Relaxed surfaces of Ag2ThZn2SiAs2O12 (C2/c)

Miller indices refer to the conventional cell with roughly a = 12.6 Å, b = 13.7 Å, c = 6.6 Å, beta = 115.4°. A slab's termination, or an adsorbate's site, needn't be the most stable one. Unless it was free, the lattice is the bulk crystal's, which may come from another functional.

A (010) slab (8 Ag, 8 As, 48 O, 4 Si, 4 Th and 8 Zn atoms), relaxed in r2SCAN with the first 40 atoms held:
80
Lattice="6.572 0 0 -1.0867 11.2063 0 0 0 30.7281" pbc="T T F"
Si 1.1 5.603 12.016
Th 4.386 5.603 12.108
O 0.442 0.667 12.528
O 1.757 10.54 12.528
O 0.15 4.609 12.946
O 2.049 6.597 12.946
O 2.249 2.579 13.024
O -0.05 8.628 13.024
O 4.85 1.858 13.066
O 3.921 9.348 13.066
Zn 0.276 2.607 13.224
Zn 1.923 8.599 13.224
As 3.615 2.625 13.964
O 4.088 4.248 14.032
O 4.683 6.958 14.032
As 5.156 8.581 13.964
Ag 1.643 0 14.915
Ag 1.1 5.603 14.883
O 0.208 1.918 15.238
O 1.991 9.289 15.238
O 3.494 1.918 15.49
O 5.277 9.289 15.49
Ag 4.929 0 15.813
Ag 4.386 5.603 15.845
O 0.802 4.248 16.696
O 1.397 6.958 16.696
As 0.329 2.625 16.765
As 1.87 8.581 16.765
Zn 3.562 2.607 17.504
Zn 5.209 8.599 17.504
O 1.564 1.858 17.662
O 5.535 2.579 17.704
O 3.236 8.628 17.704
O 0.635 9.348 17.662
O 3.436 4.609 17.782
O 5.335 6.597 17.782
O 3.728 0.667 18.2
O 5.044 10.54 18.2
Th 1.1 5.603 18.621
Si 4.386 5.603 18.712
Ag 4.929 0 7.838
O 5.494 3.786 8.168
Ag 4.386 5.603 8.219
O 3.277 7.42 8.168
O 5.285 1.363 9.552
As 5.648 3.032 9.646
As 3.124 8.175 9.646
O 3.486 9.844 9.552
O 0.511 3.119 10.471
O 1.689 8.088 10.471
O 2.628 0.99 10.73
O 4.433 3.643 10.704
O 4.338 7.563 10.704
O -0.429 10.217 10.73
Zn 2.435 2.919 10.856
Zn -0.236 8.287 10.856
O 2.317 4.893 11.201
O -0.118 6.313 11.201
Th 4.929 0 11.489
Si 1.643 0 11.601
Si 4.929 0 19.128
Th 1.643 0 19.239
O 5.603 4.893 19.528
O 3.168 6.313 19.528
Zn 5.721 2.919 19.872
Zn 3.05 8.287 19.872
O 5.914 0.99 19.998
O 1.147 3.643 20.025
O 1.052 7.563 20.025
O 2.857 10.217 19.998
O 3.797 3.119 20.258
O 4.975 8.088 20.258
As 2.361 3.032 21.082
As -0.162 8.175 21.082
O 1.999 1.363 21.176
O 0.2 9.844 21.176
Ag 1.1 5.603 22.509
O 2.208 3.786 22.56
O -0.009 7.42 22.56
Ag 1.643 0 22.891

A (110) slab (8 Ag, 8 As, 48 O, 4 Si, 4 Th and 8 Zn atoms), relaxed in r2SCAN with the first 38 atoms held:
80
Lattice="6.572 0 0 2.7426 9.0232 0 0 0 32.7183" pbc="T T F"
Ag 3.842 7.311 12.246
O 6.522 3.523 12.535
Zn 1.923 3.662 12.682
O 6.47 0.573 13.206
As 5.156 4.231 13.155
O 1.991 5.67 13.392
O 5.277 5.867 13.548
O 2.049 2.202 14.078
Si 1.1 0.855 14.28
Th 4.386 0.927 14.337
O 5.044 8.768 14.251
O 4.683 3.277 14.47
As 8.442 6.427 14.894
O 7.207 7.606 14.851
Zn 5.209 7.017 15.34
O 3.236 7.192 15.442
O 6.722 0.967 15.637
Ag 1.1 3.102 16.06
O 7.969 5.365 16.124
O 4.088 1.594 16.594
Ag 4.386 3.857 16.658
O 5.335 5.992 17.081
O 4.992 8.79 17.277
Zn 3.019 8.965 17.378
As 3.615 0.532 17.824
O 7.593 8.376 17.868
O 7.374 3.682 18.248
Th 7.672 6.032 18.381
Si 4.386 6.104 18.438
O 3.184 7.214 18.467
O 3.436 4.757 18.64
O 6.78 1.092 19.17
O 3.494 1.289 19.326
O 5.587 6.386 19.512
As 6.901 2.728 19.563
Zn 3.562 3.296 20.036
O 5.535 3.436 20.183
Ag 4.386 8.671 20.472
Ag 1.385 1.368 8.061
O 4.119 8.228 8.12
O 7.864 7.555 8.17
O 1.668 3.497 8.447
Zn 6.067 7.076 8.859
As 2.775 7.588 8.964
O 6.03 5.144 9.174
O 3.38 6.021 9.234
O 3.664 1.486 9.38
Th 3.767 3.886 9.64
Si 7.126 3.961 9.571
O 6.04 2.777 9.924
O 2.57 8.317 10.498
O 5.786 8.01 10.594
O 1.633 4.413 10.737
As 3.149 0.682 10.766
Zn 6.344 1.26 11.226
O 1.772 1.463 11.3
Ag 7.428 6.636 11.611
O 4.34 0.97 11.949
O 3.909 4.031 11.978
O 1.576 2.928 20.741
O 7.717 5.989 20.769
Ag 4.629 0.323 21.107
O 3.713 5.496 21.418
Zn 5.713 5.699 21.492
O 3.852 2.546 21.982
As 2.336 6.277 21.953
O 2.442 7.972 22.124
O 5.658 7.666 22.221
O 6.017 4.182 22.794
Si 4.931 2.998 23.147
Th 1.719 3.073 23.079
O 1.821 5.473 23.339
O 2.105 0.938 23.484
O 6.028 1.815 23.545
As 5.453 8.394 23.755
Zn 8.733 8.906 23.86
O 3.817 3.461 24.272
O 6.936 8.427 24.548
O 4.109 7.754 24.599
Ag 4.101 5.591 24.657

A (130) slab (12 Ag, 12 As, 72 O, 6 Si, 6 Th and 12 Zn atoms), relaxed in r2SCAN with the first 70 atoms held:
120
Lattice="6.572 0 0 1.6559 18.2368 0 0 0 31.7486" pbc="T T F"
O 1.991 8.513 12.156
O 5.277 8.611 12.388
Si 3.299 16.792 12.441
Th 6.585 16.757 12.357
Zn 2.476 13.563 12.489
O 2.249 1.469 12.717
O 4.448 13.614 12.685
Zn 0.276 1.574 12.891
O 7.05 12.933 12.926
O 4.85 0.821 13.035
O 4.088 3.399 12.999
O 2.098 17.751 13.001
Ag 1.1 4.978 13.258
O 4.5 16.522 13.518
As 3.615 1.876 13.565
As 1.87 8.453 13.837
O 2.641 12.044 13.884
Ag 4.386 5.351 14.145
O 1.397 6.93 14.404
O 7.207 9.508 14.367
O 5.044 10.815 14.401
Zn 5.209 8.756 14.512
O 6.664 15.633 14.477
O 3.236 8.86 14.685
O 2.693 14.952 14.717
Zn 4.666 15.004 14.913
O 0.208 1.719 15.015
Si 3.842 11.774 14.961
Th 7.128 11.809 15.046
O 3.494 1.816 15.246
O 4.792 13.051 15.433
O 0.802 4.432 15.455
O 5.335 7.019 15.544
Ag 3.299 18.063 15.46
As 7.899 15.274 15.601
As 0.329 2.963 16.147
O 2.893 11.218 16.204
Ag 4.929 0.174 16.288
O 3.436 5.186 16.315
O 7.426 13.804 16.294
O 4.734 16.421 16.502
Th 1.1 6.428 16.703
O 8.02 16.518 16.734
Zn 3.562 3.233 16.835
Si 4.386 6.463 16.788
O 5.535 3.284 17.031
O 4.992 9.377 17.063
Zn 3.019 9.481 17.237
O 1.564 2.604 17.272
O 3.184 7.422 17.348
O 6.831 11.307 17.345
O 1.021 8.729 17.381
Ag 3.842 12.886 17.604
O 5.587 6.193 17.865
As 6.358 9.784 17.911
O 3.728 1.714 18.23
As 4.612 16.361 18.183
Ag 7.128 13.259 18.491
O 6.13 0.486 18.747
O 4.14 14.838 18.75
O 3.378 17.415 18.713
O 1.178 5.304 18.823
Zn 7.952 16.663 18.858
O 5.979 16.768 19.031
O 3.78 4.623 19.063
Si 4.929 1.444 19.307
Zn 5.752 4.674 19.259
Th 1.643 1.48 19.392
O 2.95 9.626 19.361
O 6.237 9.724 19.593
O 4.823 0.217 7.784
Ag 2.705 0.316 8.049
O 0.771 0.776 9.017
As 5.674 0.484 9.194
O 6.529 4.298 9.611
O 4.948 1.832 9.988
O 2.365 2.81 10.157
O 3.901 7.328 10.244
O 6.711 7.603 10.306
O 7.172 17.496 10.33
Zn 2.195 0.931 10.573
Si 1.17 3.848 10.582
Th 4.615 3.894 10.719
Zn 1.986 7.027 10.789
O 5.625 11.869 10.873
O 2.14 5.107 11.052
O 6.294 14.721 11.058
As 5.292 7.372 11.203
O 4.206 17.436 11.223
Ag 6.988 10.129 11.326
O 6.802 3.216 11.822
As 5.81 13.297 11.769
O 5.322 5.837 11.981
Ag 3.952 10.582 12.04
O 2.35 15.496 12.047
O 5.878 2.741 19.701
Ag 4.276 7.655 19.709
O 2.906 12.4 19.768
O 1.426 15.021 19.927
As 2.418 4.94 19.98
Ag 1.24 8.108 20.422
O 4.022 0.801 20.526
As 2.936 10.865 20.545
O 1.934 3.515 20.691
O 6.088 13.13 20.697
O 2.603 6.368 20.876
Zn 6.242 11.209 20.96
Th 3.612 14.343 21.03
Si 7.058 14.389 21.167
Zn 6.033 17.305 21.175
O 1.056 0.741 21.418
O 1.517 10.633 21.443
O 4.327 10.909 21.505
O 5.863 15.427 21.591
O 3.28 16.405 21.761
O 1.699 13.938 22.138
As 2.554 17.753 22.555
O 7.456 17.461 22.731
Ag 5.523 17.921 23.699
O 3.405 18.02 23.965
